Relaxed structures from a DFT study of vanadium (V, which isn't a vacancy) on Zr's site in ZrN (Fm-3m)

They can include metastable forms and reference structures, such as a clean host or a free molecule. Learned potentials proposed many of the starting structures, and made any amorphous part.

A periodic cell (N64VZr63, net moment 1.8 μB), relaxed in PBEsol:
128
Lattice="0 9.1045 9.1045 9.1045 0 9.1045 9.1045 9.1045 0" pbc="T T T"
N 9.102 9.106 2.225
N 2.273 2.276 2.274
Zr 4.547 2.294 2.253
N 4.55 4.554 2.273
Zr 6.848 4.557 2.292
N 6.828 6.831 2.274
Zr 6.868 9.106 2.269
Zr 11.336 9.106 2.269
N 9.102 6.833 4.542
Zr 6.81 6.852 4.549
Zr 11.394 6.852 4.548
N 6.829 9.106 4.538
N 11.376 9.106 4.538
Zr 6.81 11.36 4.549
N 9.102 11.379 4.542
Zr 11.394 11.36 4.548
Zr 4.55 0.002 4.552
N 4.55 2.275 4.552
Zr 6.81 2.256 4.555
N 2.271 4.554 4.552
Zr 4.55 4.553 4.552
N 6.829 4.554 4.552
Zr 9.103 4.553 4.552
N 4.55 6.832 4.552
Zr 9.102 9.106 4.569
N 6.827 2.276 6.829
N 9.102 4.54 6.83
N 4.55 4.554 6.83
Zr 6.848 4.551 6.811
Zr 11.356 4.551 6.812
N 2.273 6.831 6.829
N 6.824 6.828 6.826
Zr 9.102 6.807 6.845
N 11.381 6.828 6.825
N 4.541 9.106 6.831
Zr 6.843 9.106 6.804
N 9.102 9.106 6.827
Zr 11.362 9.106 6.804
N 13.664 9.106 6.831
N 6.824 11.384 6.826
Zr 9.102 11.405 6.845
N 11.381 11.384 6.826
N 9.102 13.671 6.83
Zr 11.356 13.662 6.811
Zr 9.102 2.271 6.87
Zr 4.547 6.814 6.85
Zr 13.658 6.814 6.85
Zr 4.547 11.398 6.85
Zr 13.658 11.398 6.85
Zr 9.102 15.941 6.87
V 9.103 0.002 9.104
N 9.102 2.227 9.104
N 6.83 4.544 9.104
N 11.375 4.544 9.104
Zr 4.55 4.553 9.104
Zr 9.103 4.571 9.104
Zr 13.654 4.554 9.104
N 4.537 6.832 9.104
Zr 6.803 6.846 9.104
N 9.102 6.829 9.104
Zr 11.401 6.846 9.104
N 13.668 6.832 9.104
Zr 2.267 6.872 9.104
Zr 15.937 6.872 9.104
N 2.224 9.106 9.104
Zr 4.567 9.106 9.104
N 6.826 9.106 9.104
Zr 9.103 9.106 9.104
N 11.379 9.106 9.104
Zr 13.637 9.106 9.104
N 15.981 9.106 9.104
Zr 2.267 11.34 9.104
Zr 15.937 11.34 9.104
N 4.537 11.38 9.104
Zr 6.803 11.366 9.104
N 9.102 11.383 9.104
Zr 11.402 11.366 9.104
N 13.668 11.38 9.104
Zr 9.102 13.64 9.104
N 6.83 13.668 9.104
N 11.375 13.668 9.104
N 9.102 15.985 9.104
Zr 9.102 2.271 11.338
Zr 9.102 15.941 11.338
N 9.102 4.54 11.378
Zr 6.848 4.551 11.397
Zr 11.356 4.551 11.396
Zr 4.547 6.814 11.358
N 6.824 6.828 11.382
Zr 9.102 6.807 11.363
N 11.381 6.828 11.382
Zr 13.658 6.814 11.358
N 4.541 9.106 11.377
Zr 6.843 9.106 11.404
N 9.102 9.106 11.381
Zr 11.362 9.106 11.403
N 13.664 9.106 11.377
N 6.824 11.384 11.382
Zr 9.102 11.405 11.363
N 11.381 11.384 11.382
Zr 13.658 11.398 11.358
N 15.932 11.381 11.379
N 9.102 13.672 11.378
Zr 11.356 13.662 11.397
N 13.655 13.658 11.378
N 11.377 15.936 11.379
Zr 9.103 9.106 13.639
Zr 9.103 4.553 13.656
N 9.102 6.833 13.666
Zr 6.81 6.852 13.659
Zr 11.394 6.852 13.659
N 6.829 9.106 13.669
N 11.376 9.106 13.669
Zr 13.654 9.106 13.656
N 9.102 11.379 13.666
Zr 11.394 11.36 13.659
N 13.655 11.38 13.656
N 11.376 13.658 13.656
Zr 13.654 13.658 13.656
N 15.933 13.658 13.656
N 13.655 15.937 13.656
Zr 6.868 9.106 15.938
Zr 11.336 9.106 15.939
N 11.377 11.381 15.934
N 13.655 13.658 15.935
Zr 15.953 13.662 15.916
N 15.932 15.936 15.934
N 9.102 9.106 15.983

A periodic cell (N64VZr63, net moment 1.2 μB), relaxed in PBEsol:
128
Lattice="0 9.1045 9.1045 9.1045 0 9.1045 9.1045 9.1045 0" pbc="T T T"
V 0 0 0
Zr 2.253 2.253 0
Zr 4.552 4.552 0
Zr 6.852 6.852 0
N 9.105 9.105 2.229
Zr 2.253 0 2.253
Zr 0 2.253 2.253
N 2.273 2.273 2.273
N 4.552 4.552 2.274
N 6.831 6.831 2.273
Zr 9.105 6.852 2.253
Zr 6.852 9.105 2.253
N 9.105 6.832 4.539
N 6.832 9.105 4.539
N 11.377 9.105 4.539
N 9.105 11.377 4.539
Zr 4.552 0 4.552
N 4.552 2.274 4.552
Zr 0 4.552 4.552
N 2.274 4.552 4.552
Zr 4.552 4.552 4.552
N 6.831 4.552 4.552
Zr 9.105 4.552 4.552
N 4.552 6.831 4.552
Zr 6.831 6.831 4.55
Zr 11.378 6.831 4.55
Zr 4.552 9.105 4.552
Zr 9.105 9.105 4.567
Zr 6.831 11.378 4.55
Zr 11.378 11.378 4.55
N 6.831 2.273 6.831
N 9.105 4.539 6.832
N 4.552 4.552 6.831
Zr 6.831 4.55 6.831
Zr 11.378 4.55 6.831
N 2.273 6.831 6.831
Zr 4.55 6.831 6.831
N 6.828 6.828 6.828
Zr 9.105 6.823 6.823
N 11.381 6.828 6.828
Zr 13.659 6.831 6.831
N 4.539 9.105 6.832
Zr 6.823 9.105 6.823
N 9.105 9.105 6.828
Zr 11.386 9.105 6.823
N 13.67 9.105 6.832
Zr 4.55 11.378 6.831
N 6.828 11.381 6.828
Zr 9.105 11.386 6.823
N 11.381 11.381 6.828
Zr 13.659 11.378 6.831
Zr 6.831 13.659 6.831
N 9.105 13.67 6.832
Zr 11.378 13.659 6.831
Zr 6.852 0 6.852
Zr 9.105 2.253 6.852
Zr 0 6.852 6.852
Zr 2.253 9.105 6.852
N 9.105 2.229 9.105
Zr 6.852 2.253 9.105
N 6.832 4.539 9.105
N 11.377 4.539 9.105
Zr 4.552 4.552 9.105
Zr 9.105 4.567 9.105
N 4.539 6.832 9.105
Zr 6.823 6.823 9.105
N 9.105 6.828 9.105
Zr 11.386 6.823 9.105
N 13.67 6.832 9.105
Zr 2.253 6.852 9.105
N 2.229 9.105 9.105
Zr 4.567 9.105 9.105
N 6.828 9.105 9.105
Zr 9.105 9.105 9.105
N 11.381 9.105 9.105
Zr 13.642 9.105 9.105
N 15.98 9.105 9.105
N 4.539 11.377 9.105
Zr 6.823 11.386 9.105
N 9.105 11.381 9.105
Zr 11.386 11.386 9.105
N 13.67 11.377 9.105
Zr 9.105 13.642 9.105
N 6.832 13.67 9.105
N 11.377 13.67 9.105
N 9.105 15.98 9.105
N 9.105 4.539 11.377
Zr 6.831 4.55 11.378
Zr 11.378 4.55 11.378
Zr 4.55 6.831 11.378
N 6.828 6.828 11.381
Zr 9.105 6.823 11.386
N 11.381 6.828 11.381
Zr 13.659 6.831 11.378
N 4.539 9.105 11.377
Zr 6.823 9.105 11.386
N 9.105 9.105 11.381
Zr 11.386 9.105 11.386
N 13.67 9.105 11.377
Zr 4.55 11.378 11.378
N 6.828 11.381 11.381
Zr 9.105 11.386 11.386
N 11.381 11.381 11.381
Zr 13.659 11.378 11.378
N 15.936 11.378 11.378
Zr 6.831 13.659 11.378
N 9.105 13.67 11.377
Zr 11.378 13.659 11.378
N 13.657 13.657 11.378
N 11.378 15.936 11.378
Zr 9.105 9.105 13.642
Zr 6.831 6.831 13.659
N 9.105 6.832 13.67
Zr 11.378 6.831 13.659
N 6.832 9.105 13.67
N 11.377 9.105 13.67
Zr 6.831 11.378 13.659
N 9.105 11.377 13.67
Zr 11.378 11.378 13.659
N 13.657 11.378 13.657
N 11.378 13.657 13.657
Zr 13.657 13.657 13.657
N 15.935 13.657 13.657
N 13.657 15.935 13.657
N 11.378 11.378 15.936
N 13.657 13.657 15.935
N 15.936 15.936 15.936
N 9.105 9.105 15.98

A periodic cell (N64VZr63, net moment 1.9 μB), relaxed in r2SCAN:
128
Lattice="0 9.1718 9.1718 9.1718 0 9.1718 9.1718 9.1718 0" pbc="T T T"
V 0 0 0
Zr 2.274 2.274 0
Zr 4.586 4.586 0
Zr 6.898 6.898 0
Zr 2.274 0 2.274
Zr 0 2.274 2.274
N 2.291 2.291 2.291
N 4.586 4.586 2.291
N 6.881 6.881 2.291
Zr 9.172 6.898 2.274
Zr 6.898 9.172 2.274
N 9.172 9.172 2.262
Zr 4.586 0 4.586
N 4.586 2.291 4.586
Zr 0 4.586 4.586
N 2.291 4.586 4.586
Zr 4.586 4.586 4.586
N 6.881 4.586 4.586
Zr 9.172 4.586 4.586
N 4.586 6.881 4.586
Zr 6.883 6.883 4.584
N 9.172 6.884 4.572
Zr 11.461 6.883 4.584
Zr 4.586 9.172 4.586
N 6.884 9.172 4.572
Zr 9.172 9.172 4.617
N 11.46 9.172 4.572
Zr 6.883 11.461 4.584
N 9.172 11.46 4.572
Zr 11.461 11.461 4.584
Zr 6.898 0 6.898
N 6.881 2.291 6.881
Zr 9.172 2.274 6.898
N 4.586 4.586 6.881
Zr 6.883 4.584 6.883
N 9.172 4.572 6.884
Zr 11.461 4.584 6.883
Zr 0 6.898 6.898
N 2.291 6.881 6.881
Zr 4.584 6.883 6.883
N 6.877 6.877 6.877
Zr 9.172 6.872 6.872
N 11.466 6.877 6.877
Zr 13.76 6.883 6.883
Zr 2.274 9.172 6.898
N 4.572 9.172 6.884
Zr 6.872 9.172 6.872
N 9.172 9.172 6.887
Zr 11.472 9.172 6.872
N 13.772 9.172 6.884
Zr 4.584 11.461 6.883
N 6.877 11.466 6.877
Zr 9.172 11.472 6.872
N 11.466 11.466 6.877
Zr 13.76 11.461 6.883
Zr 6.883 13.76 6.883
N 9.172 13.772 6.884
Zr 11.461 13.76 6.883
Zr 6.898 2.274 9.172
N 9.172 2.262 9.172
Zr 4.586 4.586 9.172
N 6.884 4.572 9.172
Zr 9.172 4.617 9.172
N 11.46 4.572 9.172
Zr 2.274 6.898 9.172
N 4.572 6.884 9.172
Zr 6.872 6.872 9.172
N 9.172 6.887 9.172
Zr 11.472 6.872 9.172
N 13.772 6.884 9.172
N 2.262 9.172 9.172
Zr 4.617 9.172 9.172
N 6.887 9.172 9.172
Zr 9.172 9.172 9.172
N 11.456 9.172 9.172
Zr 13.726 9.172 9.172
N 16.081 9.172 9.172
N 4.572 11.46 9.172
Zr 6.872 11.472 9.172
N 9.172 11.456 9.172
Zr 11.472 11.472 9.172
N 13.772 11.46 9.172
Zr 9.172 13.726 9.172
N 6.884 13.772 9.172
N 11.46 13.772 9.172
N 9.172 16.081 9.172
Zr 6.883 4.584 11.461
N 9.172 4.572 11.46
Zr 11.461 4.584 11.461
Zr 4.584 6.883 11.461
N 6.877 6.877 11.466
Zr 9.172 6.872 11.472
N 11.466 6.877 11.466
Zr 13.76 6.883 11.461
N 4.572 9.172 11.46
Zr 6.872 9.172 11.472
N 9.172 9.172 11.456
Zr 11.472 9.172 11.472
N 13.772 9.172 11.46
Zr 4.584 11.461 11.461
N 6.877 11.466 11.466
Zr 9.172 11.472 11.472
N 11.466 11.466 11.466
Zr 13.76 11.461 11.461
N 16.052 11.463 11.463
Zr 6.883 13.76 11.461
N 9.172 13.772 11.46
Zr 11.461 13.76 11.461
N 13.758 13.758 11.462
N 11.463 16.052 11.463
Zr 9.172 9.172 13.726
Zr 6.883 6.883 13.76
N 9.172 6.884 13.772
Zr 11.461 6.883 13.76
N 6.884 9.172 13.772
N 11.46 9.172 13.772
Zr 6.883 11.461 13.76
N 9.172 11.46 13.772
Zr 11.461 11.461 13.76
N 13.758 11.462 13.758
N 11.462 13.758 13.758
Zr 13.758 13.758 13.758
N 16.053 13.758 13.758
N 13.758 16.053 13.758
N 9.172 9.172 16.081
N 11.463 11.463 16.052
N 13.758 13.758 16.053
N 16.052 16.052 16.052

A periodic cell (N64VZr63, net moment 1.6 μB), relaxed in RPBE:
128
Lattice="0 9.2373 9.2373 9.2373 0 9.2373 9.2373 9.2373 0" pbc="T T T"
V 0 0 0
Zr 2.287 2.287 0
Zr 4.619 4.619 0
Zr 6.95 6.95 0
Zr 2.287 0 2.287
Zr 0 2.287 2.287
N 2.307 2.307 2.307
N 4.619 4.619 2.307
N 6.93 6.93 2.307
Zr 9.237 6.95 2.287
Zr 6.95 9.237 2.287
N 9.237 9.237 2.273
Zr 4.619 0 4.619
N 4.619 2.307 4.619
Zr 0 4.619 4.619
N 2.307 4.619 4.619
Zr 4.619 4.619 4.619
N 6.93 4.619 4.619
Zr 9.237 4.619 4.619
N 4.619 6.93 4.619
Zr 6.931 6.931 4.617
N 9.237 6.932 4.606
Zr 11.543 6.931 4.617
Zr 4.619 9.237 4.619
N 6.932 9.237 4.606
Zr 9.237 9.237 4.645
N 11.542 9.237 4.606
Zr 6.931 11.543 4.617
N 9.237 11.542 4.606
Zr 11.543 11.543 4.617
N 6.93 2.307 6.93
N 4.619 4.619 6.93
Zr 6.931 4.617 6.931
N 9.237 4.606 6.932
Zr 11.543 4.617 6.931
N 2.307 6.93 6.93
Zr 4.617 6.931 6.931
N 6.927 6.927 6.927
Zr 9.237 6.922 6.922
N 11.548 6.927 6.927
Zr 13.858 6.931 6.931
N 4.606 9.237 6.932
Zr 6.922 9.237 6.922
N 9.237 9.237 6.932
Zr 11.553 9.237 6.922
N 13.869 9.237 6.932
Zr 4.617 11.543 6.931
N 6.927 11.548 6.927
N 11.548 11.548 6.927
Zr 13.858 11.543 6.931
Zr 9.237 11.553 6.922
Zr 6.931 13.858 6.931
N 9.237 13.869 6.932
Zr 11.543 13.858 6.931
Zr 6.95 0 6.95
Zr 9.237 2.287 6.95
Zr 0 6.95 6.95
Zr 2.287 9.237 6.95
Zr 6.95 2.287 9.237
N 9.237 2.273 9.237
Zr 4.619 4.619 9.237
N 6.932 4.606 9.237
Zr 9.237 4.645 9.237
N 11.542 4.606 9.237
N 4.606 6.932 9.237
Zr 6.922 6.922 9.237
N 9.237 6.932 9.237
Zr 11.553 6.922 9.237
N 13.869 6.932 9.237
Zr 2.287 6.95 9.237
N 2.273 9.237 9.237
Zr 4.645 9.237 9.237
N 6.932 9.237 9.237
Zr 9.237 9.237 9.237
N 11.543 9.237 9.237
Zr 13.829 9.237 9.237
N 16.202 9.237 9.237
N 4.606 11.542 9.237
N 9.237 11.543 9.237
N 13.869 11.542 9.237
Zr 6.922 11.553 9.237
Zr 11.553 11.553 9.237
Zr 9.237 13.829 9.237
N 6.932 13.869 9.237
N 11.542 13.869 9.237
N 9.237 16.202 9.237
Zr 6.931 4.617 11.543
N 9.237 4.606 11.542
Zr 11.543 4.617 11.543
Zr 4.617 6.931 11.543
N 6.927 6.927 11.548
N 11.548 6.927 11.548
Zr 13.858 6.931 11.543
N 4.606 9.237 11.542
N 9.237 9.237 11.543
N 13.869 9.237 11.542
Zr 4.617 11.543 11.543
N 6.927 11.548 11.548
N 11.548 11.548 11.548
Zr 13.858 11.543 11.543
N 16.167 11.544 11.544
Zr 6.931 13.858 11.543
N 9.237 13.869 11.542
Zr 11.543 13.858 11.543
N 13.856 13.856 11.544
N 11.544 16.167 11.544
Zr 9.237 6.922 11.553
Zr 6.922 9.237 11.553
Zr 11.553 9.237 11.553
Zr 9.237 11.553 11.553
Zr 9.237 9.237 13.829
Zr 6.931 6.931 13.858
N 9.237 6.932 13.869
Zr 11.543 6.931 13.858
N 6.932 9.237 13.869
N 11.542 9.237 13.869
Zr 6.931 11.543 13.858
N 9.237 11.542 13.869
Zr 11.543 11.543 13.858
N 13.856 11.544 13.856
N 11.544 13.856 13.856
Zr 13.856 13.856 13.856
N 16.168 13.856 13.856
N 13.856 16.168 13.856
N 9.237 9.237 16.202
N 11.544 11.544 16.167
N 13.856 13.856 16.168
N 16.167 16.167 16.167
